Relaxed crystal structures

Sc4InN3 (P63/mmc), relaxed in r2SCAN:
{"group": "P6_3/mmc", "cell": {"a": 3.224, "c": 25.209}, "sites": [["Sc", "4e", 0, 0, 0.1492], ["Sc", "4f", "1/3", "2/3", 0.0497], ["In", "2c", "1/3", "2/3", 0.25], ["N", "2a", 0, 0, 0], ["N", "4f", "1/3", "2/3", 0.605]]}

Lu3InN2 (P63/mmc), relaxed in r2SCAN:
{"group": "P6_3/mmc", "cell": {"a": 3.391, "c": 20.732}, "sites": [["Lu", "2a", 0, 0, 0], ["Lu", "4f", "1/3", "2/3", 0.1269], ["In", "2b", 0, 0, 0.25], ["N", "4f", "1/3", "2/3", 0.5675]]}

MgIn2N2 (R-3m), relaxed in r2SCAN:
{"group": "R-3m", "cell": {"a": 3.305, "c": 23.084}, "sites": [["Mg", "3a", 0, 0, 0], ["In", "6c", 0, 0, 0.4391], ["N", "6c", 0, 0, 0.2769]]}

InGa2N3 (Cmc21), relaxed in r2SCAN:
{"group": "Cmc2_1", "cell": {"a": 9.919, "b": 5.72, "c": 5.335}, "sites": [["In", "4a", 0, 0.1751, 0], ["Ga", "8b", 0.1705, 0.3366, 0.4968], ["N", "4a", 0, 0.1926, 0.5935], ["N", "8b", 0.1804, 0.3467, 0.1304]]}

Y2InN (Cmcm), relaxed in r2SCAN:
{"group": "Cmcm", "cell": {"a": 3.535, "b": 19.253, "c": 4.822}, "sites": [["Y", "4c", 0, 0.114, 0.25], ["Y", "4c", 0, 0.288, 0.25], ["In", "4c", 0, 0.4573, 0.25], ["N", "4c", 0, 0.7007, 0.25]]}

In2AlN3 (Cmc21), relaxed in r2SCAN:
{"group": "Cmc2_1", "cell": {"a": 10.206, "b": 5.874, "c": 5.442}, "sites": [["In", "8b", 0.1619, 0.1736, 0], ["Al", "4a", 0, 0.341, 0.4976], ["N", "4a", 0, 0.3681, 0.1487], ["N", "8b", 0.1512, 0.1817, 0.601]]}

In2AlN3 (Cmc21), relaxed in r2SCANh:
{"group": "Cmc2_1", "cell": {"a": 10.179, "b": 5.858, "c": 5.423}, "sites": [["In", "8b", 0.1619, 0.1737, 0], ["Al", "4a", 0, 0.3409, 0.4977], ["N", "4a", 0, 0.3676, 0.1483], ["N", "8b", 0.1514, 0.1814, 0.6009]]}

Ba19In9N9 (C2/m), relaxed in r2SCAN:
{"group": "C2/m", "cell": {"a": 57.675, "b": 8.034, "c": 10.111, "beta": 97.12}, "sites": [["Ba", "4g", 0, 0.2271, 0], ["Ba", "4i", 0.0246, 0, 0.3672], ["Ba", "4i", 0.0599, 0, 0.8587], ["Ba", "4i", 0.1148, 0, 0.3152], ["Ba", "4i", 0.1418, 0, 0.6844], ["Ba", "4i", 0.1725, 0, 0.1954], ["Ba", "4i", 0.2125, 0, 0.6325], ["Ba", "4i", 0.2481, 0, 0], ["Ba", "4i", 0.2868, 0, 0.3558], ["Ba", "8j", 0.0641, 0.2235, 0.1782], ["Ba", "8j", 0.0821, 0.2393, 0.5689], ["Ba", "8j", 0.1185, 0.2226, 0.9514], ["Ba", "8j", 0.1912, 0.2367, 0.937], ["Ba", "8j", 0.2324, 0.2442, 0.3203], ["In", "4i", 0.3334, 0, 0.7895], ["In", "4i", 0.3622, 0, 0.3624], ["In", "4i", 0.3816, 0, 0.6769], ["In", "4i", 0.4453, 0, 0.1452], ["In", "4i", 0.4768, 0, 0.6068], ["In", "8j", 0.0227, 0.3114, 0.6576], ["In", "8j", 0.1624, 0.3015, 0.4529], ["N", "4i", 0.0292, 0, 0.1045], ["N", "4i", 0.0726, 0, 0.386], ["N", "4i", 0.093, 0, 0.0774], ["N", "4i", 0.0982, 0, 0.7304], ["N", "4i", 0.1535, 0, 0.9367], ["N", "4i", 0.2101, 0, 0.1058], ["N", "4i", 0.2469, 0, 0.4847], ["N", "8j", 0.2274, 0.2443, 0.8034]]}

Ba2N (R-3m), relaxed in r2SCAN:
{"group": "R-3m", "cell": {"a": 4.012, "c": 22.971}, "sites": [["Ba", "6c", 0, 0, 0.2686], ["N", "3a", 0, 0, 0]]}

Ca3AlN3 (P63/m), relaxed in r2SCAN:
{"group": "P6_3/m", "cell": {"a": 7.169, "c": 5.03}, "sites": [["Ca", "6h", 0.3517, 0.0715, 0.25], ["Al", "2c", "1/3", "2/3", 0.25], ["N", "6h", 0.0933, 0.6959, 0.25]]}

InGaN2 (Pmc21), relaxed in r2SCAN:
{"group": "Pmc2_1", "cell": {"a": 3.344, "b": 5.855, "c": 5.452}, "sites": [["In", "2a", 0, 0.1736, 0], ["Ga", "2b", 0.5, 0.3394, 0.499], ["N", "2a", 0, 0.1838, 0.6014], ["N", "2b", 0.5, 0.3573, 0.1423]]}

In3AlN4 (Cm), relaxed in r2SCAN:
{"group": "Cm", "cell": {"a": 12.596, "b": 3.421, "c": 5.952, "beta": 117.86}, "sites": [["In", "2a", 0, 0, 0], ["In", "2a", 0.2424, 0, 0.9055], ["In", "2a", 0.4867, 0, 0.4897], ["Al", "2a", 0.7442, 0, 0.4169], ["N", "2a", 0.1964, 0, 0.2227], ["N", "2a", 0.4326, 0, 0.0973], ["N", "2a", 0.6818, 0, 0.6555], ["N", "2a", 0.9157, 0, 0.5901]]}
